Relaxed surfaces of Cu2BaSnS4 (I222)

Miller indices refer to the conventional cell with roughly a = 6.5 Å, b = 7.0 Å, c = 8.0 Å. A slab's termination, or an adsorbate's site, needn't be the most stable one. Unless it was free, the lattice is the bulk crystal's, which may come from another functional.

A (010) slab (3 Ba, 6 Cu, 12 S and 3 Sn atoms), relaxed in r2SCAN:
24
Lattice="6.374 0 0 0 8.1935 0 0 0 25.8854" pbc="T T F"
S 4.997 1.569 7.837
S 1.377 6.625 7.837
Sn 0 0 9.036
Cu 3.306 1.327 9.167
Cu 3.068 6.866 9.167
Ba 0 4.097 9.329
S 1.514 1.391 10.382
S 4.86 6.803 10.382
S 4.64 2.652 11.655
S 1.734 5.542 11.655
Ba 3.187 0 12.943
Cu 0 2.761 12.943
Sn 3.187 4.097 12.943
Cu 0 5.433 12.943
S 1.734 2.652 14.231
S 4.64 5.542 14.231
S 4.86 1.391 15.503
S 1.514 6.803 15.503
Ba 0 4.097 16.557
Cu 3.068 1.327 16.718
Cu 3.306 6.866 16.718
Sn 0 0 16.849
S 1.377 1.569 18.048
S 4.997 6.625 18.048
